Relaxed structures: In0.5625Ga0.4375As/Al0.75Ga0.25As0.5625Sb0.4375 on InP(001)

Each layer is strained to the substrate's lattice, and an alloy is one quasirandom cell.

A superlattice of the two layers (Al18As39Ga17In13Sb9), relaxed in r2SCAN:
96
Lattice="8.3226 0 0 0 8.3226 0 0 0 35.293" pbc="T T T"
In 0.004 4.165 0.672
In 8.297 8.309 0.694
Ga 4.153 4.244 0.766
In 4.179 8.222 0.79
As 6.171 4.172 2.208
As 2.149 4.254 2.177
As 2.052 8.221 2.303
As 6.263 8.321 2.375
In 2.092 2.122 3.709
Ga 6.226 2.142 3.672
Ga 2.071 6.189 3.679
Ga 6.247 6.189 3.669
As 4.165 6.153 5.037
As 8.204 2.184 5.146
As 8.315 6.14 5.055
As 4.277 2.175 5.164
Ga 4.197 4.205 6.556
Ga 8.282 4.195 6.567
In 4.199 8.285 6.577
In 8.275 8.293 6.592
As 2.084 4.168 7.883
As 6.236 4.267 8.002
As 2.091 0.013 8.097
As 6.221 8.222 8.216
In 6.222 2.144 9.587
In 2.108 2.158 9.584
In 2.104 6.185 9.574
Ga 6.227 6.183 9.571
As 8.214 6.215 11
As 0.003 2.095 11.126
As 4.277 6.13 11.088
As 4.169 2.204 11.215
Ga 4.217 4.208 12.644
In 4.202 8.291 12.611
In 8.278 8.275 12.624
In 8.274 4.2 12.653
As 2.183 4.283 14.035
As 2.086 8.21 14.141
As 6.147 4.169 14.21
As 6.232 0.006 14.273
In 2.097 2.125 15.527
Ga 6.218 2.101 15.626
Ga 2.116 6.204 15.555
Ga 6.216 6.234 15.61
As 0.026 6.208 16.93
As 8.255 2.112 17.032
As 4.143 6.232 17.013
As 4.221 2.095 17.075
Al 0.072 8.29 18.293
Ga 4.168 4.172 18.437
Al 8.32 4.193 18.385
Al 4.082 8.316 18.377
As 2.06 4.172 19.779
As 6.272 4.202 19.807
As 2.049 8.309 19.775
Sb 6.267 8.299 19.852
Ga 2.011 2.086 21.148
Al 2.075 6.232 21.189
Al 6.364 2.215 21.252
Al 6.25 6.125 21.339
As 0.048 6.203 22.635
As 4.118 6.196 22.631
As 0.053 2.124 22.68
Sb 4.143 2.108 22.686
Al 0.016 8.298 23.978
Al 0.114 4.196 24.096
Ga 4.153 8.193 24.077
Ga 4.046 4.274 24.183
As 2.051 4.244 25.627
Sb 6.254 4.22 25.627
Sb 6.264 8.248 25.62
Sb 2.064 8.275 25.634
Al 2.075 2.217 27.002
Al 6.239 2.073 27.126
Al 2.065 6.137 27.222
Al 6.253 6.23 27.339
Sb 0.042 2.101 28.669
Sb 4.11 2.104 28.654
As 0.04 6.201 28.672
As 4.118 6.195 28.663
Al 0.125 8.195 30.113
Al 4.023 8.207 30.098
Ga 4.149 4.236 30.2
Al 0.009 4.269 30.198
As 2.069 4.21 31.595
As 6.254 4.222 31.572
As 2.083 8.254 31.618
Sb 6.227 8.281 31.553
Ga 2.025 2.088 32.924
Al 6.329 2.192 32.969
Al 6.219 6.147 33.105
Al 2.099 6.214 33.069
As 0.02 2.08 34.367
As 8.322 6.235 34.38
Sb 4.156 2.161 34.478
As 4.16 6.136 34.49
